Relaxed structures from a DFT study of the asymmetric 56° grain boundary (1 0 2)/(-4 3 -2) in MnP-type NiSi

They can include metastable forms and reference structures, such as a clean host or a free molecule. Learned potentials proposed many of the starting structures, and made any amorphous part.

A form of the boundary (152 Ni and 152 Si atoms), relaxed in r2SCAN:
304
Lattice="10.0638 0 -0.0064 -3.4508 11.6838 0.0097 -3.6286 0.6217 31.0808" pbc="T T T"
Si 2.494 1.024 0.022
Si 5.869 1.028 0.009
Si 9.222 1.028 0.043
Ni 0.818 2.717 0.271
Ni 4.163 2.718 0.265
Ni 7.523 2.727 0.27
Si 0.781 7.524 0.388
Si 4.126 7.514 0.392
Si 7.481 7.511 0.371
Ni 0.81 5.313 0.881
Ni 4.14 5.298 0.905
Ni 7.503 5.296 0.901
Ni -0.953 10.888 1.536
Ni 2.437 10.886 1.539
Ni 5.792 10.893 1.554
Ni 5.861 1.779 2.137
Si -0.914 8.686 2.085
Si 2.456 8.689 2.092
Si 5.804 8.681 2.074
Ni 2.496 1.778 2.16
Ni 9.223 1.776 2.181
Si 0.82 3.487 2.383
Si 4.149 3.465 2.399
Si 7.538 3.463 2.411
Si -0.87 5.529 2.44
Si 5.821 5.52 2.447
Si 2.465 5.551 2.477
Ni 0.78 7.237 2.725
Ni 4.133 7.238 2.735
Ni 7.49 7.221 2.701
Si 4.185 0.328 2.794
Si 7.551 0.328 2.828
Si 0.834 0.34 2.85
Ni -2.618 9.821 3.357
Ni 0.751 9.809 3.361
Ni 4.148 9.798 3.392
Ni 5.835 3.691 3.943
Ni -0.826 3.688 3.965
Ni 2.465 3.721 3.965
Si 2.512 1.51 4.517
Si 5.872 1.492 4.466
Ni 5.815 6.301 4.545
Si -0.853 1.499 4.575
Ni -0.848 6.278 4.556
Ni 2.448 6.281 4.627
Si -2.616 7.991 4.813
Si 0.739 7.98 4.883
Si 4.191 7.967 4.907
Si 2.439 10.002 4.919
Si -0.928 10.061 4.946
Si 5.799 10.046 5
Si 7.527 4.794 5.118
Ni 0.76 11.732 5.119
Si 4.152 4.817 5.167
Ni -2.596 11.731 5.201
Ni 4.07 11.736 5.164
Si 0.808 4.816 5.313
Ni 4.213 2.559 5.741
Ni 0.846 2.602 5.83
Ni 7.465 2.551 5.85
Ni 2.463 8.142 6.39
Ni -1.01 8.233 6.381
Ni 5.89 8.176 6.579
Si 5.942 5.864 6.818
Si -0.829 6.054 6.87
Si 2.533 5.92 7.02
Ni 2.319 10.72 7.006
Ni -0.76 10.737 7.134
Ni 5.767 10.69 7.134
Si 4.255 0.829 7.219
Si 7.405 0.778 7.332
Ni 4.237 4.387 7.344
Si 0.935 0.721 7.361
Si 2.503 2.856 7.428
Ni 7.675 4.48 7.355
Si -0.836 2.77 7.458
Si 0.755 8.949 7.641
Si 4.021 9.15 7.639
Ni 0.71 4.569 7.653
Si 5.893 2.854 7.831
Si -2.525 9.392 7.802
Ni -2.456 7.1 8.161
Ni -0.779 0.976 8.754
Ni 2.719 0.977 8.891
Si 5.405 7.26 8.916
Ni 3.03 7.272 8.975
Ni 3.97 11.015 8.996
Ni 5.376 0.91 9.135
Ni 5.949 4.908 9.059
Si 3.679 5.103 9.328
Si 1.032 6.166 9.296
Si -1.852 5.213 9.353
Si 0.192 10.624 9.459
Ni 2.216 3.349 9.651
Ni -2.21 10.74 9.763
Si -1.47 8.44 9.924
Ni 0.834 8.407 9.86
Si 3.071 9.258 9.977
Si 5.692 10.051 10.063
Ni -0.037 4.438 10.311
Si 1.049 1.387 10.382
Si -1.494 2.597 10.351
Si 3.954 2.06 10.604
Ni -3.047 6.814 10.553
Ni 6.2 2.813 10.669
Si 6.842 0.621 10.824
Ni -0.991 0.38 11
Ni 4.832 8.14 10.992
Ni 1.739 10.565 11.174
Si 3.16 6.506 11.317
Ni 3.929 4.202 11.41
Si 6.174 4.919 11.424
Ni -0.505 11.843 11.564
Si 1.674 4.266 11.741
Si -1.333 5.663 11.729
Ni 0.88 6.492 11.661
Si -2.112 10.128 12.029
Ni 0.044 2.531 12.086
Ni -1.333 7.879 12.216
Si 0.912 8.684 12.211
Si 3.472 9.345 12.43
Si -3.594 7.946 12.528
Ni -4.36 10.131 12.537
Ni -2.251 3.739 12.61
Ni 4.849 6.201 12.82
Si 6.184 2.082 12.888
Ni 3.497 11.542 12.992
Ni 3.883 2.151 13.09
Si -0.842 0.659 13.171
Si 1.697 1.277 13.155
Si 1.162 11.638 13.176
Ni 2.531 7.463 13.402
Ni -0.429 9.9 13.59
Si 3.94 4.313 13.79
Si 0.94 5.71 13.807
Ni 1.706 3.459 13.877
Si 6.486 4.986 14.01
Si -0.583 3.58 14.118
Ni -1.342 5.83 14.058
Ni -2.665 11.121 14.244
Ni 7.843 1.875 14.473
Si -1.319 8.03 14.618
Si -4.278 9.359 14.625
Ni -3.539 7.148 14.679
Si 1.219 8.708 14.822
Ni 3.485 9.499 14.784
Si 4.232 7.254 14.865
Ni 5.567 3.115 14.966
Si 3.954 1.41 15.319
Ni 2.635 5.51 15.265
Ni 1.269 10.88 15.412
Si 3.51 11.668 15.388
Si -0.545 0.657 15.69
Ni 1.695 1.446 15.666
Ni 0.329 6.816 15.813
Si -0.99 10.916 15.759
Ni -2.602 9.211 16.112
Si -1.267 5.072 16.213
Ni -0.521 2.827 16.294
Si 1.745 3.618 16.256
Ni 6.504 5.177 16.399
Si 7.243 2.966 16.453
Si 4.284 4.296 16.46
Ni -4.878 10.45 16.605
Ni 5.629 1.204 16.834
Ni 4.306 6.496 17.02
Si 3.547 8.745 16.96
Si -3.521 7.339 17.068
Ni 1.258 8.867 17.201
Si 2.025 6.616 17.271
Si -0.976 8.013 17.289
Ni 3.393 2.426 17.488
Ni 0.434 4.862 17.676
Si 1.803 0.688 17.902
Si 1.267 11.049 17.923
Si 3.806 11.667 17.907
Ni -0.919 10.175 17.988
Ni -0.533 0.784 18.086
Si -3.219 10.244 18.19
Ni -1.884 6.124 18.258
Ni 7.325 2.195 18.541
Ni 5.216 8.587 18.468
Si -0.508 2.981 18.648
Si 6.559 4.38 18.551
Si 2.052 3.641 18.867
Ni 4.297 4.447 18.862
Si 5.077 2.198 19.049
Ni 2.921 9.795 18.992
Si 4.297 6.663 19.349
Si 1.29 8.059 19.338
Ni 2.084 5.834 19.417
Ni 3.469 0.482 19.514
Si -3.209 7.406 19.654
Ni -0.964 8.124 19.668
Si -0.195 5.82 19.761
Ni 1.226 1.761 19.904
Ni -1.868 4.186 20.086
Ni 3.956 11.946 20.078
Si -3.878 11.705 20.254
Ni -3.235 9.513 20.409
Ni 6.011 5.512 20.525
Si -0.989 10.265 20.474
Si 4.458 9.729 20.727
Si 1.915 10.939 20.696
Ni 3.002 7.887 20.767
Si -2.727 2.274 21.015
Si -0.106 3.068 21.101
Ni 2.13 3.919 21.218
Si 4.435 3.886 21.154
Ni 5.175 1.585 21.315
Ni 0.748 8.977 21.427
Si 2.772 1.702 21.619
Si 4.817 7.112 21.725
Si -0.715 7.223 21.75
Si 1.932 6.159 21.782
Ni -2.411 11.415 21.943
Ni -2.984 7.418 22.019
Ni -1.005 1.31 22.082
Ni -0.066 5.053 22.103
Si -2.44 5.066 22.162
Ni 0.245 11.348 22.187
Ni 3.744 11.35 22.324
Ni 5.42 5.226 22.917
Si -2.928 9.472 23.247
Si 5.49 2.933 23.276
Si -1.057 3.176 23.439
Si 2.209 3.376 23.437
Ni 2.254 7.756 23.425
Si 0.462 9.47 23.65
Si 3.801 9.556 23.62
Ni -4.71 7.845 23.723
Ni -1.272 7.938 23.734
Si -4.441 11.548 23.746
Si 2.029 11.605 23.717
Ni -2.802 1.636 23.944
Ni 3.725 1.589 23.944
Si -1.29 11.497 23.859
Ni 0.646 1.606 24.072
Si 0.432 6.406 24.058
Si 3.794 6.272 24.208
Si -2.977 6.462 24.26
Ni -2.926 4.15 24.5
Ni 3.975 4.093 24.697
Ni 0.501 4.184 24.688
Ni 2.119 9.724 25.248
Ni -4.501 9.774 25.228
Ni -1.248 9.767 25.337
Si 2.157 7.509 25.765
Ni -1.105 0.589 25.914
Ni 5.56 0.594 25.877
Si -1.188 7.508 25.911
Ni 2.205 0.593 25.959
Si -4.563 7.532 25.96
Si -2.834 2.279 26.078
Si 3.893 2.265 26.132
Si 0.526 2.324 26.159
Si 2.225 4.345 26.195
Si -1.226 4.358 26.171
Si 5.581 4.335 26.265
Ni -2.85 6.024 26.533
Ni 0.517 6.044 26.451
Ni 3.812 6.047 26.522
Si 3.817 10.827 26.503
Si -2.907 10.834 26.612
Si 0.452 10.816 26.561
Ni -2.871 8.635 27.135
Ni 0.499 8.604 27.113
Ni 3.79 8.637 27.113
Ni -1.183 2.527 27.686
Ni 2.213 2.516 27.717
Ni 5.583 2.504 27.721
Si 2.131 11.985 28.228
Ni -1.168 5.088 28.343
Si -4.586 11.998 28.25
Si -1.22 11.997 28.284
Ni -4.526 5.104 28.377
Ni 2.184 5.089 28.353
Si -2.857 6.805 28.631
Si 0.5 6.774 28.601
Si 3.834 6.797 28.638
Si 2.145 8.839 28.695
Si -4.573 8.863 28.667
Si -1.185 8.861 28.679
Ni -6.258 10.549 28.897
Ni -2.896 10.546 28.941
Ni 0.469 10.548 28.918
Si -2.839 3.645 29.004
Si 0.508 3.636 28.986
Si 3.878 3.639 28.993
Ni -2.827 1.432 29.524
Ni 0.528 1.439 29.539
Ni 3.918 1.437 29.542
Ni -4.539 7.029 30.177
Ni -1.176 7.028 30.173
Ni 2.154 7.012 30.197
Si -4.517 4.815 30.707
Si -1.162 4.812 30.686
Si 2.184 4.802 30.69
Ni -4.559 9.599 30.808
Ni -1.199 9.607 30.813
Ni 2.147 9.609 30.807
Si -6.257 11.298 31.035
Si -2.905 11.297 31.069
Si 0.47 11.302 31.056

A form of the boundary (158 Ni and 158 Si atoms), relaxed in r2SCAN:
316
Lattice="10.0638 0 -0.0027 -3.4508 11.6838 -0.0056 -4.0958 -1.5563 32.1105" pbc="T T T"
Ni 0.782 8.639 0.295
Ni 4.132 8.641 0.32
Ni 7.44 8.642 0.294
Si 4.15 6.429 0.824
Si 7.488 6.431 0.821
Si 0.786 6.431 0.899
Ni -2.6 11.22 0.928
Ni 0.75 11.208 0.921
Ni 4.09 11.228 0.985
Si 2.507 1.217 1.153
Si 5.856 1.214 1.232
Si 9.241 1.22 1.203
Si 7.53 3.26 1.212
Si 0.829 3.3 1.277
Si 4.148 3.281 1.26
Ni 5.836 4.965 1.433
Ni -0.904 4.975 1.503
Ni 2.49 4.981 1.523
Si -0.928 9.746 1.562
Si 2.433 9.758 1.615
Si 5.786 9.786 1.586
Ni -0.949 7.551 2.105
Ni 5.817 7.581 2.097
Ni 2.487 7.556 2.151
Ni 7.592 1.409 2.817
Ni 0.86 1.462 2.771
Ni 4.13 1.451 2.77
Si 0.711 10.903 3.23
Ni 7.542 4.001 3.311
Si -2.566 10.907 3.265
Ni 0.808 4.023 3.414
Ni 4.154 4.036 3.39
Si 4.092 10.89 3.378
Si 5.835 5.739 3.501
Si -0.993 5.725 3.652
Si 2.577 5.742 3.67
Si 0.742 7.749 3.67
Si 4.16 7.802 3.72
Si -2.587 7.797 3.763
Ni -0.905 9.448 3.898
Ni 5.807 9.488 3.914
Si 5.855 2.481 3.966
Si 2.479 2.586 4.029
Ni 2.379 9.469 3.956
Si -0.801 2.576 4.082
Ni -0.632 0.324 4.621
Ni 2.5 0.312 4.606
Ni 5.655 0.245 4.651
Ni 0.749 5.929 5.046
Ni 7.288 5.978 5.203
Ni 4.507 6.018 5.282
Si 7.504 1.057 5.516
Si 7.345 3.73 5.582
Si 4.642 3.546 5.722
Ni 0.515 8.344 5.845
Ni 4.079 8.518 5.828
Si 0.668 3.757 5.923
Ni 2.661 4.653 5.852
Ni -2.298 8.342 6.032
Si -0.878 10.204 6.037
Si 6.007 9.908 6.111
Ni 2.701 2.221 6.221
Si 2.051 10.048 6.164
Si 2.415 6.907 6.256
Si 0.939 0.749 6.436
Ni -1.07 2.46 6.445
Si 4.102 0.474 6.538
Si -0.914 6.423 6.472
Si 5.864 7.161 6.768
Ni 6.037 4.806 7.054
Ni 8.919 0.142 7.188
Ni 6.242 0.442 7.262
Si 4.03 10.14 7.527
Ni -2.338 10.176 7.737
Ni 4.548 2.319 7.876
Si 6.805 2.716 7.883
Si 3.88 4.61 7.862
Ni 2.477 8.483 7.86
Ni 0.308 10.043 7.985
Si -0.465 3.722 8.234
Ni 1.62 4.525 8.164
Si -1.295 8.145 8.318
Si 2.217 2.312 8.358
Ni -0.649 5.901 8.726
Ni 0.651 0.686 8.759
Si -2.938 5.917 8.832
Si 1.604 6.664 8.775
Ni -3.626 8.162 8.816
Si 4.227 7.413 8.963
Ni -1.532 1.908 9.092
Si 6.92 0.156 9.414
Ni 5.559 4.211 9.383
Si -3.822 10.383 9.446
Ni 4.619 0.227 9.634
Si -1.031 11.11 9.561
Ni 4.1 9.528 9.696
Si 1.801 9.705 9.736
Ni 3.301 5.525 9.894
Ni 0.242 7.954 10.054
Si 4.621 2.374 10.292
Si 1.654 3.814 10.308
Ni 2.399 1.537 10.44
Si 7.18 3.036 10.507
Ni -1.998 9.221 10.535
Ni -0.667 3.903 10.573
Si 0.102 1.72 10.68
Ni -1.498 -0.05 10.953
Si -3.601 7.463 10.983
Ni -2.842 5.234 11.122
Si -0.605 6.09 11.103
Si 1.936 6.746 11.307
Si 4.954 5.313 11.393
Ni 4.171 7.541 11.355
Ni 6.273 1.167 11.505
Si 4.654 -0.52 11.815
Ni 3.329 3.59 11.791
Ni 1.949 8.925 11.917
Si 4.217 9.732 11.978
Ni 2.362 -0.474 12.055
Si -0.352 9.012 12.101
Si -3.289 10.374 12.068
Ni 1.027 4.869 12.315
Ni -1.934 7.27 12.521
Si -0.571 3.122 12.723
Ni 0.168 0.867 12.786
Si 2.42 1.692 12.769
Si 4.97 2.382 12.945
Ni 7.211 3.209 12.907
Si -2.118 0.977 13.009
Ni -4.208 8.518 13.095
Ni 2.876 10.946 13.369
Si -2.826 5.392 13.51
Si 4.249 6.781 13.491
Ni 5.013 4.555 13.57
Si -0.296 6.075 13.736
Ni 1.963 6.891 13.7
Si 2.719 4.652 13.808
Ni 4.067 0.503 13.918
Ni 1.112 2.928 14.202
Si -1.003 10.47 14.24
Ni -0.245 8.251 14.318
Si 1.983 9.064 14.324
Ni -3.284 10.551 14.506
Si -2.527 8.323 14.584
Si 4.534 9.729 14.551
Ni -1.185 4.189 14.731
Ni 5.924 6.596 14.977
Si -2.794 2.455 15.084
Ni -2.04 0.219 15.173
Si 0.207 1.033 15.157
Ni 4.988 2.54 15.344
Si 5.74 0.314 15.431
Si 2.758 1.708 15.383
Ni 3.622 7.853 15.523
Ni 0.666 10.279 15.77
Si 5.015 4.714 15.949
Si 2.018 6.121 15.87
Ni 2.774 3.889 15.989
Ni -0.266 6.221 16.119
Si 0.49 3.989 16.239
Si -2.507 5.395 16.159
Ni 1.843 -0.169 16.339
Ni -1.114 2.257 16.586
Si -0.249 8.401 16.726
Si -3.232 9.795 16.678
Ni -2.48 7.569 16.765
Ni 4.549 9.891 16.936
Si 5.303 7.654 17.024
Si 2.302 9.076 16.951
Ni -3.415 3.514 17.131
Ni 3.693 5.92 17.377
Si 5.036 1.787 17.525
Ni 5.793 -0.441 17.602
Si -2.026 0.381 17.558
Si 0.525 1.045 17.784
Ni 2.753 1.859 17.791
Si 3.512 -0.361 17.869
Ni 1.397 7.181 17.906
Ni -1.558 9.607 18.19
Si -0.211 5.458 18.301
Ni 0.545 3.218 18.409
Si 2.805 4.035 18.372
Ni -2.505 5.554 18.538
Si -1.74 3.329 18.617
Si 5.335 4.718 18.599
Ni -0.367 -0.837 18.739
Ni 6.716 1.592 19.013
Si 4.627 9.132 19.099
Ni -4.702 6.901 19.202
Si -2.461 7.727 19.163
Si 0.089 8.418 19.34
Ni 2.341 9.243 19.322
Si 3.08 6.987 19.386
Ni 4.443 2.839 19.588
Ni 1.482 5.241 19.793
Si 5.797 -0.264 20.041
Si 2.86 1.098 20.007
Si -1.709 0.378 20.13
Ni 0.146 10.583 20.053
Ni 0.56 1.184 20.191
Ni -0.821 6.52 20.318
Si -2.146 10.63 20.294
Ni -3.764 8.943 20.603
Si -2.446 4.797 20.716
Ni -1.662 2.568 20.754
Si 0.573 3.364 20.802
Si 3.114 4.02 21.006
Ni 5.351 4.876 20.987
Si 6.11 2.647 21.126
Ni 4.007 10.16 21.155
Si 2.406 8.39 21.428
Ni 3.176 6.206 21.536
Ni 4.507 0.889 21.574
Si -4.671 7.074 21.602
Ni 0.11 8.572 21.669
Si 0.855 6.295 21.8
Si -2.113 7.736 21.816
Ni 2.267 2.156 22.054
Ni -0.792 4.585 22.214
Si 0.707 0.405 22.372
Ni -1.591 0.581 22.412
Si 3.539 -1 22.548
Ni -2.11 9.883 22.474
Si 6.331 -0.273 22.663
Ni -3.05 5.898 22.726
Si -4.412 9.953 22.695
Ni 4.041 8.201 23.016
Si -1.719 2.696 23.146
Ni 6.134 1.947 23.292
Si 0.904 3.446 23.333
Si 5.447 4.192 23.276
Ni 1.858 9.423 23.349
Ni 3.157 4.208 23.382
Si 3.804 1.964 23.79
Si 0.292 7.798 23.751
Ni 0.888 5.585 23.945
Si 2.974 6.388 23.874
Ni 2.201 0.067 24.124
Ni 0.032 1.626 24.249
Si -1.371 5.499 24.247
Si -4.297 7.394 24.225
Ni -2.04 7.79 24.233
Ni 4.847 -0.067 24.372
Si -1.521 -0.031 24.582
Ni -3.734 9.668 24.846
Ni -6.41 9.967 24.921
Ni -3.529 5.303 25.054
Si -3.355 2.949 25.341
Si 3.423 3.686 25.637
Si -1.593 9.635 25.571
Ni 3.579 7.65 25.663
Si 1.569 9.361 25.673
Si 0.457 0.062 25.944
Si 0.093 3.202 25.853
Ni -0.192 7.888 25.887
Si -3.498 0.202 25.997
Si 3.387 -0.095 26.072
Ni 4.807 1.767 26.076
Si 1.841 6.352 26.185
Ni -1.571 1.591 26.281
Ni 1.994 1.765 26.263
Ni -0.153 5.456 26.256
Si -2.134 6.564 26.386
Si -4.837 6.38 26.526
Si -4.996 9.052 26.592
Ni -1.999 4.091 26.827
Ni -4.779 4.131 26.905
Ni 1.759 4.181 27.062
Ni 0.009 9.797 27.502
Ni 3.14 9.786 27.488
Ni -3.146 9.865 27.457
Si 3.31 7.534 28.027
Si 0.03 7.523 28.079
Si -3.347 7.628 28.142
Ni -3.299 0.622 28.195
Ni 0.13 0.641 28.152
Ni 3.413 0.662 28.21
Si 5.095 2.312 28.346
Si -1.651 2.308 28.389
Si 1.766 2.361 28.439
Si -0.069 4.368 28.439
Si 3.502 4.385 28.457
Si -3.327 4.371 28.607
Si -1.584 -0.781 28.731
Ni -1.645 6.073 28.719
Ni 1.7 6.086 28.694
Si 5.074 -0.797 28.844
Ni -5.033 6.109 28.797
Si 1.797 -0.794 28.878
Ni 1.649 8.647 29.337
Ni -5.084 8.7 29.291
Ni -1.621 8.659 29.339
Ni -3.309 2.528 30.012
Ni 0.022 2.554 29.957
Ni 3.457 2.558 30.003
Si -3.278 0.323 30.523
Si 0.076 0.352 30.493
Si 3.437 0.363 30.546
Ni 0.019 5.128 30.585
Ni 3.413 5.135 30.605
Ni -3.328 5.145 30.675
Si -1.64 6.828 30.848
Si 1.68 6.81 30.831
Si -5.022 6.85 30.896
Si -6.732 8.89 30.906
Si -3.348 8.896 30.877
Si 0.002 8.892 30.955
Ni -1.581 -1.119 31.123
Ni 1.759 -1.098 31.188
Ni 5.108 -1.11 31.181
Si 1.722 3.679 31.209
Si -4.98 3.678 31.287
Si -1.642 3.681 31.284
Ni -4.931 1.467 31.814
Ni -1.623 1.468 31.789
Ni 1.727 1.47 31.814

A form of the boundary (150 Ni and 150 Si atoms), relaxed in r2SCAN:
300
Lattice="10.0638 0 -0.0014 -3.4508 11.6838 0.0022 -0.1233 2.544 30.5721" pbc="T T T"
Ni 2.497 2.792 0.302
Ni 5.829 2.795 0.313
Ni 9.21 2.812 0.296
Si 2.517 0.576 0.81
Si 5.854 0.595 0.866
Si 9.232 0.601 0.872
Ni -0.882 5.371 0.947
Ni 2.484 5.378 0.942
Ni 5.81 5.373 0.933
Si 7.489 7.043 1.222
Si 0.81 7.059 1.201
Si 4.119 7.078 1.182
Si -0.892 9.105 1.233
Si 5.778 9.118 1.244
Si 2.443 9.133 1.287
Ni -2.596 10.798 1.464
Ni 0.745 10.817 1.49
Ni 4.099 10.826 1.518
Si 0.808 3.937 1.575
Si 4.146 3.908 1.584
Si 7.51 3.933 1.595
Ni 0.875 1.735 2.103
Ni 4.113 1.704 2.117
Ni 7.542 1.736 2.122
Ni -0.842 7.277 2.768
Ni 2.477 7.298 2.802
Ni 5.755 7.29 2.767
Si 2.46 5.049 3.276
Si -0.853 5.079 3.336
Si 5.839 5.075 3.258
Ni 2.45 9.846 3.443
Ni -0.859 9.85 3.352
Ni 5.746 9.878 3.358
Si -2.573 11.574 3.538
Si 5.816 1.907 3.65
Si 0.664 11.572 3.637
Si 4.18 11.596 3.644
Si 9.233 1.987 3.675
Si 2.496 1.956 3.819
Ni 0.801 3.641 3.913
Ni 4.186 3.581 3.888
Si 7.485 8.407 3.882
Ni 7.48 3.638 3.962
Si 0.816 8.394 4.135
Si 4.104 8.428 4.169
Ni 4.104 6.143 4.516
Ni 7.539 6.165 4.554
Ni 0.9 6.173 4.678
Ni 2.413 11.751 5.045
Ni -1.1 11.785 5.242
Ni 5.987 11.87 5.158
Si 5.904 9.663 5.642
Si -0.874 9.617 5.692
Ni 5.575 2.465 5.85
Ni 9.219 2.699 5.822
Si 2.455 9.652 5.905
Si 4.307 4.373 6.016
Si 5.746 6.636 5.96
Si 7.47 1.148 6.11
Ni 2.884 2.425 6.111
Si 1.126 3.907 6.138
Si -0.897 6.567 6.124
Ni 7.508 8.13 6.117
Si 7.149 4.127 6.183
Si 2.693 6.507 6.274
Ni 0.721 8.187 6.484
Si 0.782 12.163 6.509
Ni 4.246 8.326 6.57
Si 0.889 1.216 6.803
Ni -2.502 10.527 7.09
Ni 0.855 5.787 7.324
Si -0.929 4.387 7.548
Ni 7.319 6.095 7.507
Ni 5.421 11.89 7.548
Ni 2.934 4.299 7.771
Ni 7.744 2.566 7.917
Ni 5.516 4.062 8.042
Ni 3.408 10.298 8.037
Si -1.573 8.446 8.065
Si 1.332 9.473 8.246
Si 5.59 9.647 8.155
Si 4.012 2.251 8.305
Si 5.153 7.195 8.353
Ni 2.829 6.755 8.527
Ni 1.115 11.653 8.742
Ni 1.711 2.27 8.784
Si -1.178 11.645 8.825
Si 3.416 12.368 8.797
Si 9.613 1.587 9.107
Ni 0.268 7.64 9.101
Si 1.38 4.609 9.351
Si -1.449 6.015 9.47
Ni -2.671 9.946 9.494
Si 4.138 5.177 9.621
Ni -0.759 3.695 9.709
Si 7.02 3.762 9.806
Ni 6.331 5.96 9.853
Ni 5.104 11.201 9.926
Ni 5.516 1.988 10.065
Si 3.443 9.503 10.225
Si 6.43 8.144 10.43
Ni 4.195 7.32 10.509
Ni 3.226 3.305 10.566
Si 1.925 7.392 10.597
Si -1.057 8.76 10.588
Ni 1.132 9.632 10.573
Si 1.648 1.543 10.975
Ni 0.25 5.701 10.977
Si 1.186 11.822 11.128
Ni -1.052 10.998 11.162
Si 3.744 12.445 11.328
Ni 9.406 1.623 11.393
Si 6.743 11.091 11.453
Ni 8.04 6.905 11.606
Ni 5.089 9.345 11.828
Ni 7.182 2.931 11.988
Si -0.634 3.81 12.007
Si 6.437 5.154 11.951
Si 4.879 3.03 12.125
Si 1.922 4.445 12.059
Ni 4.14 5.253 12.088
Ni 2.808 10.583 12.317
Ni 3.302 1.315 12.55
Si 1.22 8.857 12.725
Ni 1.956 6.614 12.765
Si 4.194 7.438 12.812
Ni -1.068 8.95 12.943
Si -0.32 6.714 13.043
Si 6.735 8.139 13.029
Ni 1.034 2.59 13.104
Ni 8.108 4.983 13.451
Si -1.044 11.13 13.549
Si 6.022 12.537 13.53
Ni 6.782 10.31 13.615
Si 1.494 11.785 13.781
Ni 3.733 12.605 13.753
Si 4.481 10.39 13.857
Ni 5.834 6.243 13.97
Ni 2.874 8.672 14.241
Si 4.23 4.501 14.266
Ni 4.983 2.28 14.359
Si 7.213 3.087 14.38
Ni 1.947 4.594 14.514
Si 2.702 2.37 14.621
Si -0.29 3.757 14.585
Ni 0.586 9.914 14.774
Ni -2.358 12.342 15.005
Si -1.029 8.175 15.099
Ni -0.268 5.943 15.187
Si 1.969 6.765 15.158
Si 4.516 7.468 15.413
Ni 6.754 8.29 15.385
Si 7.514 6.057 15.473
Ni 8.844 1.89 15.567
Ni 5.9 4.318 15.798
Si 6.776 10.475 15.987
Si 3.783 11.862 15.95
Ni 4.539 9.638 16.058
Si -0.728 11.145 16.191
Ni 1.503 11.953 16.212
Ni 3.612 5.56 16.331
Si 2.255 9.732 16.305
Ni 0.651 7.989 16.602
Si 2.004 3.842 16.715
Ni 2.752 1.627 16.819
Si 4.991 2.448 16.79
Si 0.463 1.695 17.041
Si 7.53 3.103 17.023
Ni -0.297 3.923 16.957
Ni -1.623 9.249 17.12
Si -0.249 6.093 17.543
Si 6.806 7.519 17.528
Ni 5.452 11.643 17.468
Ni 7.554 5.282 17.629
Si 5.266 5.375 17.847
Si 2.292 6.794 17.76
Ni 4.53 7.618 17.807
Ni 3.184 12.918 18.021
Ni 3.677 3.649 18.255
Si 1.607 11.203 18.446
Ni 2.345 8.979 18.483
Si 4.563 9.788 18.513
Si 0.049 9.078 18.621
Si 7.12 10.423 18.565
Ni -0.697 11.302 18.584
Ni 1.396 4.888 18.743
Ni -1.555 7.327 18.966
Si -0.257 3.142 19.118
Si 2.742 1.787 19.243
Ni -2.921 12.609 19.179
Si 5.299 2.411 19.444
Ni 7.537 3.235 19.409
Ni 6.236 8.531 19.595
Si 4.838 12.689 19.597
Ni 5.353 4.6 19.999
Si 7.543 5.473 19.984
Si 4.561 6.841 19.975
Ni 3.259 10.928 20.006
Si 0.056 6.088 20.142
Ni 2.291 6.913 20.062
Si 3.043 4.73 20.346
Ni 0.969 12.244 20.507
Ni 1.382 3.031 20.645
Ni 0.155 8.273 20.719
Si -0.535 10.471 20.766
Ni 7.245 10.537 20.863
Si 2.347 9.055 20.95
Ni 9.157 4.286 21.078
Si 7.935 8.217 21.102
Si 5.106 9.624 21.22
Ni 6.218 6.593 21.47
Si -3.128 12.645 21.465
Si 7.663 2.588 21.747
Si 3.069 1.865 21.775
Ni 5.37 2.58 21.83
Ni 4.775 11.962 21.788
Ni 3.657 7.478 22.045
Si 1.333 7.038 22.218
Si 5.154 4.759 22.326
Si 2.474 11.981 22.266
Si 0.895 4.585 22.417
Ni 3.077 3.934 22.535
Si 8.058 5.786 22.507
Ni 0.97 10.17 22.529
Ni -1.258 11.666 22.655
Ni 3.551 9.933 22.801
Ni 1.065 2.343 23.024
Si 7.414 9.846 23.024
Ni -0.834 8.137 23.064
Ni 5.631 8.445 23.248
Ni 8.988 3.705 23.481
Si 5.597 13.016 23.769
Ni 2.24 5.907 24.002
Si 5.704 2.069 24.063
Ni 5.764 6.045 24.088
Si 3.793 7.725 24.298
Si 7.382 7.666 24.447
Si -0.664 10.106 24.389
Si 5.36 10.325 24.434
Ni -1.023 6.103 24.455
Ni 3.601 11.807 24.461
Si -0.984 13.085 24.461
Si 0.739 7.597 24.611
Si 2.179 9.86 24.556
Si 4.031 4.581 24.667
Ni -2.733 11.534 24.75
Ni 0.911 11.767 24.722
Si 0.581 4.569 24.93
Si 7.359 4.616 24.88
Ni 7.585 2.447 25.33
Ni 0.499 2.363 25.414
Ni 4.073 2.481 25.527
Ni 5.585 8.059 25.893
Ni -1.053 8.068 26.018
Ni 2.381 8.089 26.056
Si 2.382 5.804 26.403
Si 5.669 5.838 26.437
Ni -0.994 10.594 26.61
Si -1 5.826 26.689
Ni 5.684 10.591 26.658
Ni 2.299 10.651 26.684
Si 3.989 12.276 26.753
Si 2.305 2.636 26.927
Si 5.821 2.661 26.935
Si -2.747 12.245 26.897
Si 0.669 12.326 26.922
Si 9.058 2.658 27.034
Ni 4.036 4.386 27.129
Ni 0.739 4.354 27.214
Ni 7.344 4.382 27.219
Si 7.339 9.153 27.235
Si 0.646 9.158 27.314
Si 4.026 9.183 27.296
Ni 0.731 6.943 27.804
Ni 4.009 6.934 27.77
Ni 7.327 6.955 27.804
Ni -1.057 12.497 28.45
Ni 2.373 12.529 28.455
Ni 5.611 12.498 28.469
Si -1.025 10.299 28.977
Si 2.339 10.324 28.988
Si 5.677 10.295 28.996
Ni 2.387 3.407 29.054
Ni 5.741 3.415 29.082
Ni 9.081 3.435 29.107
Si 0.707 5.114 29.327
Si 4.042 5.099 29.285
Si 7.378 5.127 29.339
Si -1.003 7.189 29.349
Si 2.367 7.154 29.389
Si 5.676 7.174 29.371
Ni 0.676 8.859 29.639
Ni 4.001 8.854 29.63
Ni 7.368 8.862 29.625
Si -2.746 13.631 29.7
Si 0.631 13.638 29.706
Si 3.969 13.656 29.762
Ni -2.724 11.42 30.276
Ni 0.657 11.437 30.258
Ni 3.988 11.44 30.27
